Relaxed point defects in ZnIn2SnAs4 (I-42m)

Each is one defect in a periodic cell, named by the atoms that it adds and removes. Nearby atoms may have rearranged, and its site needn't be the most stable one. Unless it was free, the lattice is the bulk crystal's, which may come from another functional.

One interstitial C atom (As24CIn12Sn6Zn6, charge +2), loosely relaxed in r2SCAN+rVV10:
49
Lattice="2.9777 -8.9332 -5.9819 2.9777 8.9332 -5.9819 8.9332 -2.9777 5.9819" pbc="T T T"
In 5.76 -2.846 -8.879
In 8.899 0.039 -8.95
As 5.051 0.909 -7.928
As 7.624 -1.69 -7.428
As 4.33 -4.309 -7.274
Zn 3.697 2.199 -6.682
Sn 5.965 -5.87 -5.951
Sn 5.788 6.005 -6.031
Zn 8.969 -3.058 -5.925
Zn 2.914 -2.9 -5.856
Sn 6.206 -0.181 -5.851
Sn 11.874 0.045 -5.937
As 4.436 -7.467 -4.597
As 13.355 -4.388 -4.633
As 4.014 4.428 -4.586
As 7.435 -4.295 -4.462
As 4.363 -1.453 -4.488
As 10.297 -1.5 -4.518
As 7.567 1.598 -4.452
In 3.096 -5.851 -3.074
In 11.773 -3.059 -3.063
In 5.805 2.98 -3.084
In 3.003 0.232 -3.018
In 8.871 5.99 -2.957
In 8.798 -5.845 -2.867
In 5.859 -2.907 -2.887
In 11.888 3.007 -2.86
In 8.946 -0.004 -2.836
As 1.384 -1.254 -1.484
As 7.292 4.506 -1.489
As 10.423 -10.442 -1.403
As 7.304 -7.357 -1.354
As 4.534 1.502 -1.361
As 4.469 -4.501 -1.323
As 10.446 -4.47 -1.326
As 7.315 -1.374 -1.329
As 10.488 1.42 -1.107
Zn 11.86 -11.834 0.014
Zn 5.973 -5.885 0.077
Sn 8.959 -2.832 0.067
Zn 5.865 0.007 0.084
Sn 8.748 2.986 0.062
C 11.527 0.411 0.307
As 10.493 -0.984 1.449
As 10.414 -7.334 1.517
As 7.407 -4.457 1.521
As 4.41 -1.466 1.451
As 7.191 1.504 1.536
In 8.789 0.203 3.121

One interstitial C atom (As24CIn12Sn6Zn6, charge +4), loosely relaxed in r2SCAN+rVV10:
49
Lattice="2.9777 -8.9332 -5.9819 2.9777 8.9332 -5.9819 8.9332 -2.9777 5.9819" pbc="T T T"
In 5.998 -3.089 -8.853
In 8.903 -0.092 -8.917
As 4.536 -4.569 -7.308
As 7.522 -1.639 -7.343
As 4.525 1.614 -7.314
Zn 3.151 -3.131 -5.953
Zn 9.001 -3.081 -6.001
Sn 5.986 -0.054 -5.955
Zn 3.014 3.002 -6.007
Zn 8.855 2.988 -6.002
Sn 6.06 -6.044 -5.839
As 10.345 -1.582 -4.622
As 4.341 -1.519 -4.556
As 7.471 1.575 -4.578
As 4.363 4.436 -4.584
As 7.519 -4.341 -4.515
As 4.436 -7.506 -4.419
As 10.636 -7.065 -4.276
As 12.996 -4.757 -4.277
C 11.527 -5.605 -3.39
In 8.969 0.048 -3.138
In 5.91 2.989 -3.065
In 3.002 -5.885 -2.961
In 5.886 -2.938 -3.009
In 11.897 -2.661 -2.879
In 2.957 0.009 -2.94
In 8.592 -5.918 -2.798
As 10.807 -4.854 -1.764
As 10.641 1.324 -1.62
As 7.429 -1.358 -1.531
As 7.381 4.481 -1.512
As 10.436 -10.508 -1.421
As 4.537 -4.472 -1.407
As 1.411 -1.43 -1.383
As 4.565 1.45 -1.433
As 7.268 -7.494 -1.303
Sn 9.018 2.847 -0.368
Zn 5.715 -0.261 -0.23
Zn 0.276 0.315 -0.194
Sn 8.969 -8.923 0.047
Sn 2.986 -2.961 0.025
Sn 8.71 -2.707 0.224
As 10.538 -7.366 1.417
As 7.39 -4.571 1.373
As 10.538 -1.361 1.428
As 4.536 -1.433 1.481
In 9.02 -5.9 2.926
In 5.968 -3.013 2.966
In 8.988 -0.041 3.112

One interstitial C atom (As24CIn12Sn6Zn6, atomic moments summing to 1.1 μB), loosely relaxed in r2SCAN+rVV10:
49
Lattice="2.9777 -8.9332 -5.9819 2.9777 8.9332 -5.9819 8.9332 -2.9777 5.9819" pbc="T T T"
In 5.921 -2.896 -9.081
In 9.09 -0.241 -8.619
In 5.731 3.106 -8.614
As 4.354 -4.336 -7.574
As 7.439 -1.705 -7.29
As 4.258 1.461 -7.281
Sn 5.882 -6.007 -6.292
Zn 8.945 2.97 -5.957
Zn 8.886 -3.12 -5.881
Sn 11.958 -0.06 -5.869
Sn 5.943 -0.032 -5.943
C 4.501 -7.391 -5.441
As 13.581 -4.214 -4.662
As 7.381 -4.573 -4.59
As 4.374 -1.618 -4.578
As 7.533 1.527 -4.563
As 4.404 4.443 -4.567
As 10.32 -1.608 -4.515
As 4.722 -7.205 -3.611
In 5.997 3.009 -3.058
In 8.868 -6.053 -3.024
In 5.904 -3.073 -3.027
In 11.901 -3.053 -3.008
In 2.968 -0.043 -3.049
In 8.909 -0.03 -2.96
As 4.581 1.405 -1.582
As 10.441 -10.455 -1.474
As 10.438 -4.609 -1.463
As 7.325 -1.483 -1.458
As 1.421 -1.432 -1.466
As 7.372 4.56 -1.452
As 10.483 1.43 -1.438
As 7.465 -7.426 -1.276
As 4.505 -4.457 -1.278
Zn 5.973 0.056 -0.071
Zn 0.201 0.25 -0.145
Zn 11.907 -5.999 -0.05
Sn 8.927 -2.997 -0.041
Sn 9.009 3.083 -0.038
Sn 2.97 -2.864 0.062
Zn 11.843 0.026 0.063
As 7.405 1.491 1.33
As 7.386 -4.527 1.43
As 10.431 -1.438 1.438
As 4.544 -1.307 1.445
As 10.555 -7.419 1.473
In 5.937 -2.953 2.944
In 8.851 0.023 2.927
In 8.944 -5.973 2.961

One interstitial C atom (As24CIn12Sn6Zn6, charge -2), loosely relaxed in r2SCAN+rVV10:
49
Lattice="2.9777 -8.9332 -5.9819 2.9777 8.9332 -5.9819 8.9332 -2.9777 5.9819" pbc="T T T"
In 6.077 -2.931 -8.894
In 8.934 0.012 -8.94
As 4.656 -4.548 -7.391
As 4.421 1.495 -7.39
As 7.629 -1.56 -7.284
Zn 3.093 -3.127 -6.199
Sn 6.217 -5.95 -5.916
Sn 5.999 -0.007 -5.929
Zn 3.003 2.895 -5.907
Sn 5.864 5.936 -5.929
Zn 9.09 -2.962 -5.831
Zn 8.846 3.052 -5.793
As 4.212 -1.474 -4.685
As 4.52 -7.389 -4.533
As 13.91 -4.132 -4.548
As 7.404 -4.134 -4.448
As 10.456 -1.488 -4.415
As 7.491 1.544 -4.411
As 4.422 4.324 -4.447
C 11.338 -6.746 -4.003
In 2.854 0.153 -3.082
In 2.965 -5.928 -2.977
In 12.026 -3.101 -3.041
In 5.723 -2.783 -2.98
In 8.471 -5.91 -2.886
In 8.907 -0.003 -2.824
In 6.003 2.963 -2.779
In 8.92 5.946 -2.843
As 11.003 -5.478 -2.441
As 10.546 -10.271 -1.55
As 1.439 -1.406 -1.485
As 4.487 -4.498 -1.377
As 4.562 1.254 -1.406
As 10.575 1.422 -1.352
As 7.402 -1.561 -1.35
As 7.217 -7.401 -1.209
As 7.526 4.449 -1.178
Sn 9.113 -3.342 -0.264
Zn 0.2 0.271 -0.177
Sn 8.988 -8.885 0.045
Zn 6.026 -0.22 0.136
Sn 9.348 3.09 0.262
As 6.627 1.9 1.021
As 10.294 -1.441 1.286
As 10.542 -7.291 1.413
As 7.354 -4.442 1.473
As 4.471 -1.515 1.51
In 9.025 0.245 2.807
In 8.881 -5.923 2.966

One interstitial C atom (As24CIn12Sn6Zn6, charge -1, atomic moments summing to 0.5 μB), loosely relaxed in r2SCAN+rVV10:
49
Lattice="2.9777 -8.9332 -5.9819 2.9777 8.9332 -5.9819 8.9332 -2.9777 5.9819" pbc="T T T"
In 6.077 -2.926 -8.923
As 4.651 -4.499 -7.372
As 4.42 1.502 -7.403
As 7.623 -1.548 -7.316
Sn 5.998 -0.002 -5.951
Sn 6.168 -5.968 -5.91
Zn 9.084 -2.95 -5.878
Zn 3.018 2.911 -5.926
Sn 5.896 5.955 -5.949
Zn 8.828 3.052 -5.782
As 4.243 -1.482 -4.687
As 13.851 -4.195 -4.593
As 4.49 -7.404 -4.525
As 9.546 -7.355 -4.529
As 7.43 -4.174 -4.494
As 10.453 -1.497 -4.452
As 4.434 4.353 -4.48
As 7.481 1.537 -4.424
C 11.309 -6.754 -3.981
In 12.039 -3.077 -3.069
In 2.893 0.13 -3.082
In 5.969 -8.903 -2.968
In 2.964 -5.914 -2.974
In 5.757 -2.811 -3.005
In 11.857 3.019 -2.992
In 8.928 -0.006 -2.871
In 8.958 5.971 -2.882
In 6.007 2.991 -2.832
In 8.462 -5.737 -2.702
As 11.018 -5.442 -2.429
As 10.554 -10.28 -1.524
As 1.457 -1.395 -1.482
As 4.505 -4.496 -1.386
As 7.44 -1.57 -1.394
As 4.57 1.313 -1.415
As 10.553 1.415 -1.352
As 7.198 -7.391 -1.192
As 7.517 4.475 -1.23
Zn 11.994 -6.084 -0.189
Sn 9.125 -3.324 -0.236
Zn 0.184 0.232 -0.161
Sn 8.988 -8.87 0.043
Zn 5.984 -0.23 -0.042
Sn 9.262 3.059 0.228
As 10.342 -1.435 1.297
As 10.53 -7.281 1.425
As 7.363 -4.452 1.469
As 4.495 -1.48 1.489
In 9.078 0.215 2.856

One interstitial C atom (As24CIn12Sn6Zn6, charge +1, atomic moments summing to 0.5 μB), relaxed in r2SCAN+rVV10:
49
Lattice="2.9777 -8.9332 -5.9819 2.9777 8.9332 -5.9819 8.9332 -2.9777 5.9819" pbc="T T T"
In 6.028 -3.003 -8.945
In 5.807 3.158 -8.9
As 4.428 -4.297 -7.383
As 7.53 -1.489 -7.443
As 4.392 1.551 -7.416
C 2.997 -7.849 -6.017
Sn 6.026 -5.805 -6.022
Zn 2.978 -2.864 -5.984
Zn 8.983 -2.913 -6.043
Sn 5.968 0.02 -5.986
Zn 2.977 2.941 -5.97
Zn 3.048 8.096 -6.021
Zn 8.959 2.953 -5.942
Sn 6.119 5.8 -5.879
As 4.204 -7.182 -4.692
As 7.557 -4.281 -4.561
As 10.368 -1.504 -4.593
As 13.337 -4.627 -4.487
As 4.393 -1.486 -4.529
As 7.527 1.544 -4.534
As 4.415 4.343 -4.531
In 5.779 -8.877 -3.184
In 11.933 -2.928 -3.061
In 8.922 -5.872 -2.986
In 5.951 -2.929 -2.997
In 8.922 -0.031 -2.977
In 5.985 2.959 -2.968
In 11.851 2.954 -2.991
In 2.981 0.055 -2.928
As 7.262 -7.319 -1.559
As 10.498 -4.459 -1.45
As 1.674 -1.722 -1.494
As 4.626 -4.588 -1.444
As 7.363 -1.419 -1.391
As 4.545 1.442 -1.363
As 10.477 1.378 -1.411
As 7.412 4.53 -1.412
As 10.657 -10.16 -1.27
Sn 8.824 -8.762 -0.015
Sn 8.929 -2.964 0.02
Zn 5.902 -0.068 0.043
Sn 8.837 2.852 -0.012
As 10.432 -7.266 1.378
As 7.36 -4.484 1.476
As 10.483 -1.42 1.463
As 7.27 1.398 1.458
As 4.567 -1.452 1.557
In 9.034 0.171 2.924
In 6.113 -2.927 3.197

One interstitial C atom (As24CIn12Sn6Zn6, charge +3, atomic moments summing to 0.6 μB), loosely relaxed in r2SCAN+rVV10:
49
Lattice="2.9777 -8.9332 -5.9819 2.9777 8.9332 -5.9819 8.9332 -2.9777 5.9819" pbc="T T T"
In 6.068 -3.006 -8.971
In 5.75 3.204 -8.842
As 4.388 -4.263 -7.406
As 7.514 -1.503 -7.417
As 4.388 1.54 -7.404
Sn 6.025 -5.762 -6.095
Zn 8.951 -2.928 -6.028
Sn 5.97 0.028 -5.97
Zn 2.984 2.944 -5.967
Zn 3.087 8.088 -6.024
Zn 8.942 2.949 -5.934
Sn 6.113 5.793 -5.894
As 4.169 -7.207 -4.697
As 10.351 -1.538 -4.589
As 13.365 -4.587 -4.471
As 7.532 -4.324 -4.548
As 4.406 -1.499 -4.532
As 7.536 1.541 -4.526
As 4.431 4.331 -4.537
In 5.822 -8.923 -3.122
In 8.933 -5.894 -2.987
In 5.959 -2.927 -2.993
In 11.921 -2.927 -3.034
In 8.924 -0.029 -2.972
In 3.02 0.062 -2.956
In 6.009 2.963 -2.971
In 11.831 2.965 -2.959
In 9.032 5.96 -2.841
As 7.27 -7.314 -1.546
As 4.639 -4.592 -1.453
As 10.481 -4.462 -1.454
As 1.695 -1.707 -1.531
As 7.357 -1.409 -1.401
As 10.484 1.371 -1.406
As 4.546 1.459 -1.365
As 7.404 4.531 -1.379
As 10.632 -10.201 -1.242
C 11.894 -10.817 -0.012
Sn 8.778 -8.735 0.045
Zn 11.907 -5.804 -0.006
Sn 8.927 -2.949 0.001
Zn 5.916 -0.048 0.027
Sn 8.872 2.864 -0.004
As 10.442 -7.248 1.362
As 7.374 -4.491 1.448
As 4.569 -1.445 1.512
As 10.5 -1.439 1.451
As 7.286 1.39 1.463
In 9.082 0.173 2.885
